Relaxed point defects in MgPd2Al (P4/mmm)

Each is one defect in a periodic cell, named by the atoms that it adds and removes. Nearby atoms may have rearranged, and its site needn't be the most stable one. Unless it was free, the lattice is the bulk crystal's, which may come from another functional.

One Mg vacancy (Al12Mg11Pd24), relaxed in r2SCAN:
47
Lattice="6.0835 -3.0418 -6.4858 6.0835 3.0418 6.4858 3.0418 -6.0835 6.4858" pbc="T T T"
Al 6.089 -3.036 -3.217
Pd 7.615 -4.573 -1.735
Pd 4.559 -1.505 -1.735
Pd 7.614 -1.517 -1.729
Mg 9.128 -6.191 0.001
Mg 6.095 -6.097 0.002
Mg 9.138 -3.053 0.007
Mg 3.03 -3.028 -0.002
Mg 6.086 -3.044 0.01
Mg 6.084 0 0
Mg 9.236 -0.007 0.004
Pd 4.558 -4.567 1.74
Pd 7.609 -7.618 1.794
Pd 10.644 -7.605 1.793
Pd 7.616 -4.575 1.758
Pd 10.646 -4.561 1.754
Pd 1.512 -1.51 1.794
Pd 4.553 -1.511 1.755
Pd 7.616 -1.521 1.756
Pd 10.649 -1.524 1.805
Al 6.091 -6.091 3.224
Al 12.162 -6.091 3.227
Al 3.035 -3.032 3.226
Al 6.081 -3.044 3.233
Al 6.079 -0.002 3.232
Al 9.129 -6.081 3.253
Al 12.173 -3.052 3.26
Al 9.128 -3.04 3.253
Al 3.047 0.008 3.259
Al 9.118 0.008 3.262
Pd 4.56 -4.559 4.681
Pd 7.593 -4.562 4.73
Pd 10.656 -4.573 4.731
Pd 13.697 -4.573 4.692
Pd 4.562 -1.523 4.732
Pd 7.593 -1.509 4.727
Pd 10.651 -1.516 4.746
Pd 4.565 1.521 4.693
Pd 7.599 1.535 4.691
Mg 5.973 -6.076 6.482
Mg 6.071 -3.03 6.478
Mg 9.122 -3.04 6.475
Mg 6.081 0.107 6.485
Pd 7.595 -4.566 8.215
Pd 10.65 -4.579 8.221
Pd 7.593 -1.51 8.221
Al 9.12 -3.048 9.702

One Pd vacancy (Al12Mg12Pd23), relaxed in r2SCAN:
47
Lattice="6.0835 -3.0418 -6.4858 6.0835 3.0418 6.4858 3.0418 -6.0835 6.4858" pbc="T T T"
Mg 6.098 -3.025 -6.453
Al 6.121 -3.003 -3.303
Pd 7.604 -4.555 -1.778
Pd 4.569 -1.519 -1.777
Pd 7.603 -1.522 -1.819
Mg 9.133 -6.094 0.031
Mg 3.047 -3.042 0.002
Mg 6.082 -3.04 -0.004
Mg 9.125 -3.038 -0.007
Mg 3.035 0.01 0.037
Pd 7.56 -7.605 1.765
Pd 4.562 -4.56 1.771
Pd 7.608 -4.58 1.76
Pd 10.646 -4.512 1.763
Pd 1.52 -1.573 1.765
Pd 4.561 -1.5 1.773
Pd 7.605 -1.526 1.753
Pd 10.65 -1.489 1.764
Al 6.08 -6.078 3.249
Al 9.158 -6.112 3.185
Al 12.13 -6.118 3.191
Al 3.045 -3.048 3.245
Al 6.086 -3.039 3.24
Al 9.118 -3.037 3.245
Al 3.011 0.029 3.192
Al 12.171 -3.047 3.252
Al 6.091 -0.006 3.264
Al 9.113 0.001 3.257
Pd 4.568 -4.554 4.722
Pd 7.597 -4.57 4.728
Pd 10.642 -4.567 4.702
Pd 13.697 -4.57 4.734
Pd 4.556 -1.526 4.737
Pd 7.606 -1.527 4.723
Pd 10.655 -1.509 4.716
Pd 4.558 1.521 4.718
Pd 7.608 1.538 4.747
Mg 9.124 -6.081 6.478
Mg 12.163 -6.078 6.475
Mg 6.071 -3.06 6.522
Mg 9.131 -3.048 6.48
Mg 12.162 -3.043 6.475
Mg 6.082 0.001 6.484
Pd 7.649 -4.562 8.263
Pd 10.644 -4.567 8.265
Pd 7.598 -1.556 8.257
Al 9.133 -3.04 9.744

One Al vacancy (Al11Mg12Pd24), relaxed in r2SCAN:
47
Lattice="6.0835 -3.0418 -6.4858 6.0835 3.0418 6.4858 3.0418 -6.0835 6.4858" pbc="T T T"
Pd 7.585 -4.547 -1.764
Pd 4.58 -1.538 -1.764
Pd 7.593 -1.538 -1.769
Mg 6.098 -6.093 0.017
Mg 9.111 -6.074 -0.017
Mg 3.034 -3.03 0.021
Mg 6.089 -3.04 0.001
Mg 9.132 -3.029 0.015
Mg 3.05 -0.012 -0.021
Mg 9.119 -0.013 -0.015
Mg 12.161 -0.002 -0.001
Pd 7.624 -7.62 1.764
Pd 10.626 -7.622 1.755
Pd 4.566 -4.563 1.767
Pd 7.619 -4.559 1.777
Pd 10.641 -4.566 1.77
Pd 1.503 -1.504 1.764
Pd 4.561 -1.518 1.77
Pd 7.609 -1.51 1.773
Pd 10.657 -1.503 1.769
Al 6.103 -6.094 3.246
Al 9.13 -6.123 3.247
Al 12.149 -6.107 3.233
Al 3.022 -3.031 3.24
Al 12.162 -3.003 3.239
Al 2.996 -0.002 3.239
Al 6.084 0 3.243
Al 9.171 0.002 3.247
Al 6.089 -3.038 3.257
Al 9.143 -3.019 3.252
Pd 4.559 -4.562 4.718
Pd 7.62 -4.555 4.721
Pd 10.651 -4.559 4.715
Pd 13.674 -4.567 4.709
Pd 4.555 -1.516 4.721
Pd 7.61 -1.503 4.731
Pd 10.666 -1.503 4.731
Pd 4.558 1.51 4.713
Pd 7.606 1.518 4.715
Mg 9.131 -6.085 6.476
Mg 6.07 -3.055 6.496
Mg 9.139 -3.028 6.476
Mg 6.078 0.002 6.496
Pd 7.599 -4.58 8.24
Pd 10.654 -4.568 8.25
Pd 7.589 -1.529 8.25
Al 9.12 -3.046 9.715
